Relaxed crystal structures

NiRhTe4 (C2/m), relaxed in r2SCAN+rVV10:
{"group": "C2/m", "cell": {"a": 12.647, "b": 3.91, "c": 6.781, "beta": 122.85}, "sites": [["Ni", "2a", 0, 0, 0], ["Rh", "2d", 0, 0.5, 0.5], ["Te", "4i", 0.1253, 0, 0.4552], ["Te", "4i", 0.3786, 0, 0.0381]]}

RhTaTe4 (C2/m), relaxed in r2SCAN+rVV10:
{"group": "C2/m", "cell": {"a": 13.833, "b": 3.769, "c": 12.653, "beta": 102.19}, "sites": [["Ta", "4i", 0.2449, 0, 0.1597], ["Rh", "4i", 0.7529, 0, 0.3581], ["Te", "4i", 0.3882, 0, 0.335], ["Te", "4i", 0.3952, 0, 0.8192], ["Te", "4i", 0.8567, 0, 0.0662], ["Te", "4i", 0.8472, 0, 0.5657]]}

TaReTe4 (Pmmn), relaxed in r2SCAN+rVV10:
{"group": "Pmmn", "origin": 2, "cell": {"a": 3.574, "b": 14.191, "c": 6.167}, "sites": [["Ta", "2a", 0.25, 0.25, 0.0784], ["Re", "2b", 0.25, 0.75, 0.4102], ["Te", "4e", 0.25, 0.1262, 0.4225], ["Te", "4e", 0.25, 0.6201, 0.0906]]}

TaTcTe4 (Pmmn), relaxed in r2SCAN+rVV10:
{"group": "Pmmn", "origin": 2, "cell": {"a": 3.585, "b": 14.156, "c": 6.171}, "sites": [["Ta", "2a", 0.25, 0.25, 0.0778], ["Tc", "2b", 0.25, 0.75, 0.4107], ["Te", "4e", 0.25, 0.1265, 0.4221], ["Te", "4e", 0.25, 0.6202, 0.0923]]}

TaTcTe4 (Pc), relaxed in r2SCAN+rVV10:
{"group": "Pc", "cell": {"a": 7.394, "b": 7.168, "c": 6.186, "beta": 106.22}, "sites": [["Ta", "2a", 0, 0.1331, 0], ["Tc", "2a", 0.0002, 0.6247, -0.0035], ["Te", "2a", 0.2548, 0.1288, 0.4252], ["Te", "2a", 0.7455, 0.129, 0.2542], ["Te", "2a", 0.2491, 0.6151, 0.4069], ["Te", "2a", 0.7516, 0.615, 0.2415]]}

TaReTe4 (Pc), relaxed in r2SCAN+rVV10:
{"group": "Pc", "cell": {"a": 7.425, "b": 7.15, "c": 6.183, "beta": 106.15}, "sites": [["Ta", "2a", 0, 0.1321, 0], ["Re", "2a", 0.0001, 0.6256, -0.0031], ["Te", "2a", 0.2546, 0.1281, 0.4242], ["Te", "2a", 0.7455, 0.1282, 0.2534], ["Te", "2a", 0.2489, 0.6155, 0.4077], ["Te", "2a", 0.7515, 0.6156, 0.2422]]}
